Relaxed structures from a DFT study of an N vacancy near the interface of amorphous Al2O3 on amorphous Si3N4

They can include metastable forms and reference structures, such as a clean host or a free molecule. Learned potentials proposed many of the starting structures, and made any amorphous part.

A reaction's end (Al52HN71O78Si54, charge +2), relaxed in r2SCAN:
256
Lattice="11 0 0 0 11 0 0 0 22.616" pbc="T T T"
Si 5.833 1.135 0.206
N 6.623 2.673 0.23
O 0.091 4.752 0.235
Si 0.871 6.208 0.158
N 4.53 4.843 0.271
N 10.727 1.931 0.416
N 0.125 10.246 0.445
O 0.011 7.538 0.514
Si 10.137 8.906 0.716
N 2.277 3.238 0.779
Si 5.997 4.189 0.768
Al 1.999 9.9 0.771
Al 8.792 2.367 0.948
O 8.601 0.564 1.076
Si 3.171 1.759 1.056
N 2.197 6.046 1.185
N 1.977 0.625 1.332
Si 3.145 4.628 1.272
Si 3.306 7.324 1.433
N 6.9 9.125 1.386
Si 0.311 0.672 1.511
N 8.773 6.051 1.653
N 6.067 0.563 1.783
N 2.488 8.69 2.047
Si 7.506 10.702 1.968
N 9.491 9.024 2.26
N 6.428 4.664 2.352
N 4.697 7.01 2.414
N 4.05 1.901 2.528
Si 5.866 8.351 2.542
Si 8.665 7.506 2.605
N 8.848 3.189 2.664
Si 8.144 4.764 2.654
Si 4.894 0.417 3.025
N 3.671 4.512 2.968
N 10.93 0.344 3.15
Si 5.097 5.469 3.173
N 4.851 9.595 3.164
N 7.115 7.492 3.359
Si 3.204 9.296 3.475
Si 9.705 10.162 3.583
N 8.102 10.823 3.619
Si 3.374 2.966 3.69
N 2.86 10.968 3.885
Si 1.343 0.859 4.048
N 1.697 2.525 3.968
N 9.564 7.238 4
N 0.413 4.963 4.097
Si 8.893 3.151 4.412
N 8.446 5.013 4.44
N 5.627 0.798 4.51
Si 10.195 5.844 4.662
Si 7.239 6.454 4.72
N 5.696 5.675 4.802
Si 7.227 0.512 4.927
Si 0.736 3.605 4.957
N 2.769 8.827 5.158
N 10.052 9.54 5.172
N 7.707 2.265 5.276
N 4.031 2.858 5.325
N 10.258 2.856 5.487
Si 9.387 7.984 5.522
Si 2.747 10.534 5.575
N 1.196 0.272 5.694
Si 4.905 1.466 5.851
N 7.684 7.518 5.988
N 10.296 6.711 6.204
N 7.207 10.386 6.303
Si 5.205 5.6 6.426
Si 10.903 10.458 6.363
N 1.516 3.781 6.505
Si 2.977 7.888 6.535
N 3.858 0.318 6.586
Si 3.183 3.497 6.672
Si 7.203 3.043 6.761
N 4.657 7.291 6.763
N 9.772 0.581 7.008
Si 7.215 8.744 7.034
N 6.046 1.798 7.12
N 3.803 5.004 7.078
Si 10.046 2.245 7.157
N 6.319 4.522 7.288
N 1.86 6.799 7.323
Si 8.384 10.79 7.467
Si 0.163 6.535 7.592
N 8.754 9.108 7.719
N 0.435 9.466 7.676
N 8.641 3.027 7.803
N 3.23 9.012 7.923
N 3.474 2.554 8.1
Si 0.918 3.937 8.126
Si 3.53 0.865 8.162
Si 2.955 5.866 8.282
Si 4.614 8.025 8.292
N 0.271 2.408 8.477
N 10.747 5.087 8.489
N 6.225 8.517 8.561
Si 10.127 8.877 8.637
Si 6.295 1.298 8.717
Si 1.834 9.678 8.665
N 2.084 0.341 8.833
N 7.702 0.333 8.935
N 10.6 7.365 9.013
Si 6.028 4.237 9.053
N 2.174 4.609 9.098
N 4.835 0.571 9.278
N 6.701 2.717 9.549
Si 8.297 3.396 9.463
N 3.895 6.912 9.474
Si 3.263 3.404 9.587
Si 1.179 1.537 9.683
N 7.442 5.045 9.678
N 4.639 4.31 10.037
Si 10.731 6.01 9.976
N 9.834 9.74 10.037
Si 6.481 8.926 10.215
N 1.615 9.19 10.313
Si 8.319 10.466 10.281
N 2.369 2.415 10.652
Al 3.151 8.238 10.72
N 9.305 3.087 10.818
Si 4.683 0.055 10.86
N 0.227 0.832 10.947
Si 7.798 5.943 10.996
N 4.897 9.306 10.957
Si 0.25 10.048 10.98
Al 4.254 5.709 11.111
O 0.884 5.943 11.083
O 9.429 5.893 11.073
H 6.225 1.734 11.228
O 7.107 7.472 11.246
Si 9.8 1.611 11.575
N 8.614 0.407 11.656
N 5.836 0.981 11.822
O 3.436 0.129 11.977
O 3.406 7.013 11.981
Al 9.269 4.21 12.285
Al 2.676 1.787 12.366
O 7.637 5.114 12.479
O 10.946 9.584 12.453
O 4.853 5.17 12.789
Al 0.955 5.774 12.807
Al 7.333 0.308 12.883
Al 7.149 8.191 13.024
O 9.846 2.296 13.184
O 3.982 2.758 13.187
O 6.445 9.772 13.205
Al 4.561 10.056 13.201
O 10.566 4.713 13.291
O 1.961 4.373 13.354
Al 5.378 1.803 13.52
Al 4.159 7.199 13.588
O 1.434 1.642 13.702
O 1.164 7.177 13.721
O 5.982 7.162 13.727
Al 9.865 9.624 13.729
O 8.762 8.172 13.774
Al 0.557 3.289 13.918
Al 6.407 5.424 13.858
O 7.109 1.746 13.971
Al 3.616 4.357 14.031
O 3.766 8.814 13.989
O 4.576 0.433 14.298
O 8.615 10.783 14.259
Al 8.821 1.711 14.839
O 3.713 6.074 14.847
O 0.207 9.787 14.905
Al 0.99 0.447 15.026
O 5.888 4.192 15.129
O 7.816 5.896 15.095
Al 0.878 8.153 15.052
Al 8.798 7.317 15.421
O 8.726 3.393 15.521
O 10.487 1.169 15.664
O 0.502 3.5 15.696
O 3.327 3.613 15.709
Al 7.694 10.277 15.755
O 10.509 7.33 15.933
O 2.384 0.025 16.013
Al 4.326 0.118 16.05
Al 7.415 4.506 16.197
O 6.108 10.634 16.228
Al 3.04 6.691 16.326
O 2.165 8.219 16.253
O 8.156 8.696 16.358
O 8.218 0.872 16.48
Al 4.894 3.386 16.534
O 1.68 5.621 16.599
O 4.894 1.659 16.723
Al 10.034 3.597 16.682
Al 1.909 3.876 16.716
Al 6.601 1.267 17.246
Al 0.138 6.288 17.226
Al 2.376 9.689 17.271
Al 9.961 0.806 17.373
O 6.774 3.136 17.355
O 9.744 5.197 17.364
O 6.75 5.618 17.549
O 4.063 10.049 17.513
O 4.125 6.765 17.691
O 9.621 2.481 17.987
O 9.578 10.172 18.044
O 4.523 4.064 18.119
Al 5.834 6.931 18.236
O 0.525 0.784 18.324
O 1.458 3.414 18.345
O 6.367 8.568 18.293
Al 8.225 8.917 18.266
O 1.395 9.278 18.632
Al 5.399 10.036 18.679
O 6.678 0.326 18.774
Al 6.279 4.286 18.764
O 0.846 6.442 18.813
O 8.996 7.416 18.825
Al 0.013 10.284 19.294
Al 1.462 1.902 19.427
Al 9.154 5.747 19.398
Al 3.654 6.2 19.352
Al 9.213 3.132 19.555
O 7.896 4.443 19.598
O 3.247 1.761 19.691
Al 4 3.338 19.711
O 10.332 4.473 19.78
O 5.38 6.112 19.842
Al 1.089 4.798 19.933
Al 1.288 7.818 19.883
O 2.935 4.766 20.014
O 3.1 7.709 20.029
O 8.013 9.433 20.067
O 5.686 3.394 20.222
O 4.487 10.149 20.166
Al 7.888 0.274 20.281
O 8.076 2.063 20.341
O 9.785 0.27 20.426
O 10.869 8.781 20.404
Al 9.227 8.171 20.619
O 1.372 0.503 20.69
O 1.02 3.127 20.924
Al 3.3 0.335 20.966
O 9.076 6.446 21.094
Al 7.213 3.395 21.227
O 1.131 6.317 21.165
Al 4.099 8.698 21.206
O 5.922 8.091 21.444
Al 10.908 0.52 21.703
O 6.737 0.049 21.768
Al 5.35 6.333 21.866
O 2.862 9.762 21.904
O 8.802 3.717 22.241
O 6.851 5.254 22.224
Al 7.056 9.231 22.183
O 8.87 8.794 22.28
N 4.185 1.22 22.382
Al 8.736 5.469 22.525
O 3.948 7.46 22.524
Si 0.774 3.263 22.58

A reaction's end (Al52HN71O78Si54, charge +2), relaxed in HSE06:
256
Lattice="11 0 0 0 11 0 0 0 22.616" pbc="T T T"
Si 5.83 1.141 0.217
N 6.614 2.68 0.232
O 0.093 4.75 0.24
Si 0.864 6.206 0.158
N 4.525 4.855 0.279
N 10.722 1.934 0.415
N 0.122 10.248 0.447
O 0.006 7.537 0.517
Si 10.133 8.904 0.714
N 2.276 3.239 0.781
Si 5.993 4.201 0.764
Al 1.998 9.91 0.774
Al 8.781 2.376 0.955
O 8.598 0.574 1.095
Si 3.164 1.76 1.063
N 2.191 6.047 1.185
N 1.965 0.632 1.348
Si 3.142 4.63 1.276
Si 3.299 7.325 1.428
N 6.907 9.127 1.398
Si 0.296 0.673 1.509
N 8.758 6.059 1.652
N 6.06 0.565 1.793
N 2.486 8.693 2.043
Si 7.5 10.708 1.975
N 6.422 4.675 2.349
N 9.487 9.025 2.261
N 4.688 7.018 2.413
N 4.043 1.899 2.533
Si 5.856 8.356 2.542
Si 8.642 7.516 2.598
N 8.829 3.195 2.674
Si 8.134 4.772 2.653
Si 4.882 0.418 3.032
N 3.67 4.51 2.969
N 10.923 0.342 3.148
Si 5.092 5.475 3.166
N 4.844 9.601 3.16
N 7.099 7.492 3.36
Si 3.201 9.297 3.47
Si 9.694 10.166 3.578
N 8.093 10.827 3.625
Si 3.367 2.964 3.693
N 2.864 10.969 3.888
Si 1.343 0.856 4.034
N 1.69 2.524 3.969
N 9.532 7.234 3.999
N 0.382 4.954 4.099
Si 8.872 3.155 4.42
N 8.433 5.012 4.442
N 5.612 0.796 4.521
Si 10.169 5.839 4.66
Si 7.237 6.449 4.713
N 5.691 5.677 4.799
Si 7.211 0.516 4.926
Si 0.719 3.599 4.952
N 2.767 8.829 5.149
N 10.03 9.541 5.169
N 7.694 2.259 5.295
N 4.018 2.847 5.33
N 10.24 2.852 5.486
Si 9.373 7.984 5.516
Si 2.741 10.533 5.576
N 1.187 0.265 5.677
Si 4.892 1.459 5.868
N 7.676 7.511 5.987
N 10.284 6.716 6.196
N 7.182 10.368 6.296
Si 10.893 10.459 6.348
Si 5.197 5.586 6.419
N 1.5 3.782 6.497
Si 2.961 7.884 6.52
N 3.845 0.311 6.6
Si 3.165 3.487 6.669
Si 7.188 3.023 6.789
N 4.638 7.278 6.764
N 9.76 0.577 7.015
Si 7.21 8.732 7.024
N 6.033 1.776 7.148
N 3.791 4.995 7.062
Si 10.035 2.248 7.15
N 6.308 4.511 7.288
N 1.851 6.797 7.308
Si 8.364 10.782 7.434
Si 0.155 6.546 7.584
N 8.74 9.109 7.714
N 0.432 9.463 7.651
N 8.637 3.023 7.811
N 3.212 9.012 7.903
N 3.462 2.545 8.095
Si 0.904 3.947 8.115
Si 3.527 0.855 8.182
Si 2.949 5.862 8.264
Si 4.572 8.018 8.284
N 0.259 2.415 8.463
N 10.741 5.106 8.488
N 6.214 8.486 8.556
Si 10.127 8.887 8.609
Si 1.823 9.678 8.655
N 2.063 0.341 8.827
Si 6.252 1.312 8.772
N 7.665 0.309 8.916
Si 6.024 4.231 9.048
N 10.588 7.381 9.007
N 2.161 4.615 9.08
N 4.812 0.561 9.327
N 6.714 2.73 9.55
Si 8.297 3.42 9.467
N 3.868 6.903 9.466
Si 3.249 3.41 9.569
Si 1.183 1.56 9.667
N 7.433 5.055 9.669
N 4.625 4.317 10.006
Si 10.73 6.028 9.972
N 9.867 9.8 9.996
Si 6.274 8.694 10.225
Si 8.527 10.74 10.206
N 1.598 9.18 10.296
N 2.338 2.453 10.635
Al 3.103 8.193 10.74
N 9.344 3.157 10.807
H 7.325 9.661 10.751
N 0.231 0.865 10.943
N 4.803 9.202 10.903
Si 4.624 10.99 10.907
Si 7.805 5.925 10.994
Si 0.284 10.081 10.979
Al 4.243 5.664 11.134
O 9.427 5.938 11.062
O 0.882 5.979 11.076
O 7.085 7.463 11.227
N 8.624 0.541 11.633
Si 9.852 1.708 11.592
O 3.289 0.132 11.884
O 3.384 6.959 11.995
N 5.72 0.555 12.053
Al 2.664 1.774 12.334
Al 9.3 4.241 12.309
O 10.898 9.597 12.418
O 7.661 5.134 12.481
O 4.887 5.115 12.768
Al 0.993 5.813 12.802
Al 7.354 0.297 12.874
O 3.991 2.748 13.127
Al 7.211 8.143 13.118
O 9.879 2.379 13.173
O 1.986 4.403 13.344
O 10.601 4.766 13.293
Al 4.746 10.21 13.251
Al 5.371 1.756 13.453
O 6.618 9.714 13.503
Al 4.163 7.269 13.578
O 1.434 1.672 13.702
O 5.983 7.125 13.688
O 1.184 7.218 13.718
O 8.845 8.134 13.789
Al 9.909 9.616 13.76
O 7.111 1.737 13.946
Al 0.587 3.329 13.915
Al 6.401 5.402 13.856
O 3.873 8.908 13.882
Al 3.646 4.348 14.006
O 8.7 10.827 14.222
O 4.51 0.52 14.399
Al 8.812 1.707 14.847
O 3.737 6.109 14.818
O 0.262 9.804 14.893
Al 1.006 0.483 15.038
O 5.902 4.203 15.141
O 7.823 5.913 15.102
Al 0.907 8.165 15.069
O 8.731 3.397 15.509
Al 8.829 7.316 15.454
Al 7.607 10.26 15.628
O 10.495 1.195 15.674
O 0.523 3.522 15.691
O 3.352 3.626 15.696
O 10.541 7.349 15.959
O 2.359 0.057 16.073
Al 4.291 0.167 16.116
Al 7.428 4.516 16.2
O 2.216 8.234 16.237
Al 3.073 6.693 16.316
O 8.146 8.723 16.32
O 6.078 10.654 16.267
O 8.2 0.842 16.438
Al 4.913 3.385 16.536
O 1.711 5.631 16.603
Al 10.047 3.582 16.666
Al 1.933 3.884 16.712
O 4.881 1.675 16.827
Al 6.606 1.249 17.248
Al 0.157 6.269 17.224
O 6.788 3.136 17.345
O 9.755 5.191 17.334
Al 2.369 9.692 17.285
Al 9.942 0.798 17.364
O 4.046 10.06 17.546
O 6.756 5.62 17.564
O 4.135 6.769 17.697
O 9.599 2.476 17.969
O 9.567 10.174 18.049
O 4.534 4.083 18.114
Al 8.209 8.938 18.247
O 0.496 0.791 18.346
O 1.466 3.406 18.333
Al 5.837 6.931 18.255
O 6.364 8.571 18.288
O 1.363 9.269 18.618
Al 5.404 10.045 18.682
O 6.696 0.323 18.786
Al 6.287 4.271 18.751
O 0.838 6.434 18.816
O 8.97 7.422 18.818
Al 10.987 10.281 19.288
Al 1.46 1.904 19.43
Al 9.147 5.757 19.4
Al 3.645 6.216 19.354
Al 9.202 3.137 19.533
O 7.894 4.445 19.598
O 3.244 1.778 19.707
Al 3.999 3.352 19.695
O 10.324 4.474 19.761
Al 1.083 4.802 19.936
O 5.361 6.143 19.864
Al 1.27 7.818 19.877
O 2.929 4.775 19.998
O 3.079 7.723 20.028
O 8.001 9.434 20.07
O 5.686 3.405 20.216
O 4.491 10.157 20.173
Al 7.891 0.275 20.288
O 8.086 2.068 20.346
O 9.781 0.261 20.44
O 10.856 8.779 20.4
Al 9.21 8.178 20.612
O 1.379 0.515 20.7
O 1.013 3.139 20.925
Al 3.304 0.347 20.973
O 9.063 6.451 21.09
Al 7.212 3.395 21.227
O 1.121 6.315 21.165
Al 4.091 8.707 21.206
O 5.909 8.105 21.469
Al 10.914 0.522 21.701
O 6.74 0.058 21.783
Al 5.336 6.344 21.865
O 2.867 9.776 21.912
O 6.837 5.263 22.226
Al 7.052 9.241 22.191
O 8.786 3.729 22.258
O 8.866 8.793 22.282
N 4.181 1.22 22.397
Al 8.712 5.481 22.523
O 3.931 7.461 22.518
Si 0.773 3.264 22.58

A reaction's end (Al52HN71O78Si54, charge +2), relaxed in HSE06:
256
Lattice="11 0 0 0 11 0 0 0 22.616" pbc="T T T"
Si 5.837 1.141 0.217
N 6.621 2.681 0.236
O 0.101 4.75 0.24
Si 0.872 6.207 0.155
N 4.533 4.855 0.28
N 10.73 1.934 0.418
O 0.014 7.537 0.514
N 0.13 10.248 0.45
Si 10.142 8.905 0.721
N 2.284 3.241 0.782
Si 6.001 4.202 0.77
Al 2.006 9.91 0.778
Al 8.791 2.377 0.961
O 8.605 0.576 1.093
Si 3.174 1.762 1.063
N 2.198 6.048 1.183
N 1.974 0.633 1.343
Si 3.15 4.633 1.277
Si 3.306 7.326 1.431
N 6.916 9.129 1.399
Si 0.306 0.674 1.513
N 8.768 6.062 1.661
N 6.069 0.565 1.79
N 2.491 8.693 2.047
Si 7.51 10.71 1.978
N 9.5 9.024 2.267
N 6.431 4.676 2.353
N 4.695 7.019 2.413
N 4.052 1.901 2.533
Si 5.862 8.359 2.542
Si 8.65 7.519 2.607
N 8.845 3.202 2.676
Si 8.144 4.776 2.662
Si 4.893 0.419 3.031
N 3.678 4.515 2.969
N 10.933 0.345 3.151
Si 5.102 5.479 3.171
N 4.85 9.603 3.157
N 7.103 7.497 3.36
Si 3.209 9.297 3.473
Si 9.706 10.166 3.587
N 8.106 10.829 3.626
Si 3.374 2.969 3.692
N 2.869 10.97 3.885
Si 1.35 0.86 4.042
N 1.697 2.529 3.973
N 9.523 7.24 4.018
N 0.391 4.965 4.11
Si 8.893 3.163 4.422
N 8.442 5.015 4.449
N 5.631 0.799 4.513
Si 10.175 5.849 4.672
Si 7.248 6.464 4.719
N 5.702 5.685 4.802
Si 7.231 0.52 4.934
Si 0.731 3.609 4.96
N 2.785 8.831 5.157
N 10.047 9.543 5.174
N 7.712 2.268 5.286
N 4.031 2.859 5.326
N 10.255 2.865 5.5
Si 9.372 7.996 5.538
Si 2.751 10.535 5.573
N 1.199 0.264 5.682
Si 4.903 1.468 5.851
N 7.673 7.529 5.994
N 10.29 6.722 6.206
N 7.214 10.393 6.307
Si 5.211 5.598 6.423
Si 10.906 10.458 6.359
N 1.52 3.786 6.503
Si 2.984 7.892 6.536
N 3.856 0.322 6.586
Si 3.184 3.497 6.671
Si 7.204 3.038 6.772
N 4.654 7.284 6.772
N 9.785 0.584 7.014
Si 7.213 8.756 7.039
N 6.045 1.795 7.119
N 3.81 5.001 7.077
Si 10.047 2.25 7.163
N 6.322 4.517 7.287
N 1.868 6.801 7.314
Si 8.395 10.794 7.465
Si 0.172 6.545 7.585
N 8.763 9.108 7.709
N 0.443 9.461 7.665
N 8.639 3.02 7.815
N 3.235 9.015 7.921
N 3.472 2.555 8.098
Si 0.925 3.943 8.121
Si 3.529 0.865 8.161
Si 2.964 5.87 8.273
Si 4.615 8.027 8.295
N 0.274 2.419 8.481
N 10.755 5.096 8.478
N 6.224 8.527 8.559
Si 10.136 8.88 8.63
Si 6.294 1.291 8.713
Si 1.836 9.681 8.66
N 2.08 0.345 8.827
N 7.703 0.331 8.93
Si 6.023 4.229 9.044
N 10.612 7.369 9.012
N 2.178 4.617 9.095
N 4.833 0.569 9.275
N 6.692 2.71 9.546
Si 8.287 3.385 9.473
N 3.896 6.916 9.47
Si 3.262 3.406 9.58
Si 1.182 1.542 9.682
N 7.434 5.032 9.679
N 4.637 4.315 10.027
Si 10.737 6.008 9.964
N 9.838 9.751 10.021
Si 6.481 8.936 10.212
N 1.616 9.197 10.306
Si 8.325 10.471 10.275
N 2.376 2.414 10.649
Al 3.151 8.243 10.714
N 9.293 3.079 10.834
Si 4.686 0.056 10.857
N 0.231 0.836 10.946
Si 7.783 5.952 10.981
N 4.897 9.307 10.952
Si 0.249 10.055 10.971
Al 4.242 5.71 11.098
O 0.864 5.919 11.089
O 9.418 5.888 11.053
H 6.228 1.726 11.226
O 7.109 7.481 11.23
Si 9.805 1.607 11.594
N 8.621 0.399 11.655
N 5.842 0.972 11.818
O 3.445 0.131 11.973
O 3.396 7.008 11.966
Al 9.273 4.271 12.233
Al 2.683 1.786 12.367
O 10.932 9.572 12.434
O 7.632 5.141 12.467
O 4.837 5.177 12.787
Al 0.954 5.747 12.811
Al 7.339 0.297 12.881
Al 7.153 8.181 13.02
O 9.879 2.242 13.202
O 3.993 2.747 13.196
O 6.452 9.761 13.187
Al 4.571 10.038 13.183
O 10.562 4.683 13.278
O 1.955 4.345 13.353
Al 5.381 1.778 13.521
Al 4.159 7.175 13.571
O 1.449 1.624 13.705
O 1.146 7.149 13.726
O 5.983 7.155 13.714
Al 9.867 9.614 13.721
O 8.76 8.165 13.777
Al 0.542 3.254 13.913
Al 6.404 5.424 13.859
O 7.111 1.726 13.969
Al 3.61 4.347 14.034
O 3.772 8.793 13.957
O 4.587 0.404 14.294
O 8.616 10.767 14.261
Al 8.83 1.698 14.834
O 3.71 6.067 14.844
O 0.217 9.773 14.885
Al 0.996 0.431 15.024
Al 0.876 8.137 15.049
O 5.891 4.192 15.127
O 7.811 5.895 15.098
Al 8.795 7.315 15.426
O 8.725 3.382 15.516
O 10.495 1.151 15.671
O 0.5 3.488 15.692
O 3.328 3.615 15.716
Al 7.704 10.271 15.762
O 10.506 7.326 15.937
O 2.387 0.009 16.012
Al 4.333 0.106 16.048
Al 7.416 4.501 16.195
O 2.168 8.209 16.246
O 6.117 10.626 16.238
Al 3.038 6.679 16.326
O 8.158 8.691 16.367
O 8.223 0.867 16.476
Al 4.899 3.382 16.53
O 1.676 5.614 16.6
O 4.905 1.654 16.702
Al 10.032 3.589 16.674
Al 1.903 3.871 16.715
Al 6.604 1.256 17.238
Al 0.133 6.276 17.225
O 6.777 3.128 17.349
Al 2.379 9.677 17.267
Al 9.963 0.805 17.377
O 9.741 5.188 17.352
O 4.066 10.043 17.51
O 6.742 5.608 17.555
O 4.118 6.756 17.697
O 9.619 2.479 17.981
O 4.533 4.05 18.119
O 9.568 10.175 18.051
Al 5.826 6.921 18.247
O 0.518 0.786 18.339
O 1.458 3.408 18.345
O 6.364 8.558 18.301
Al 8.219 8.915 18.276
O 1.382 9.276 18.618
Al 5.401 10.033 18.679
O 6.681 0.321 18.773
Al 6.284 4.266 18.755
O 0.838 6.438 18.812
O 8.989 7.414 18.839
Al 0.005 10.284 19.293
Al 1.464 1.904 19.436
Al 9.151 5.75 19.416
Al 3.643 6.214 19.363
Al 9.206 3.136 19.542
O 7.895 4.444 19.599
O 3.248 1.772 19.706
Al 4.001 3.347 19.71
O 10.327 4.471 19.776
Al 1.085 4.796 19.933
O 5.361 6.136 19.859
Al 1.276 7.817 19.873
O 2.931 4.771 20.002
O 3.084 7.722 20.032
O 8.01 9.433 20.076
O 5.688 3.405 20.225
O 4.484 10.152 20.162
Al 7.893 0.275 20.286
O 8.081 2.067 20.341
O 9.787 0.268 20.436
O 10.867 8.783 20.4
Al 9.226 8.174 20.626
O 1.379 0.509 20.698
O 1.021 3.134 20.928
Al 3.307 0.343 20.975
O 9.071 6.449 21.104
Al 7.216 3.396 21.232
O 1.125 6.314 21.162
Al 4.097 8.706 21.208
O 5.916 8.105 21.468
Al 10.915 0.522 21.705
O 6.743 0.057 21.778
Al 5.343 6.343 21.871
O 2.876 9.777 21.916
O 6.845 5.263 22.23
Al 7.059 9.241 22.195
O 8.794 3.726 22.257
O 8.876 8.798 22.287
N 4.189 1.223 22.393
Al 8.722 5.478 22.535
O 3.939 7.462 22.52
Si 0.781 3.264 22.583
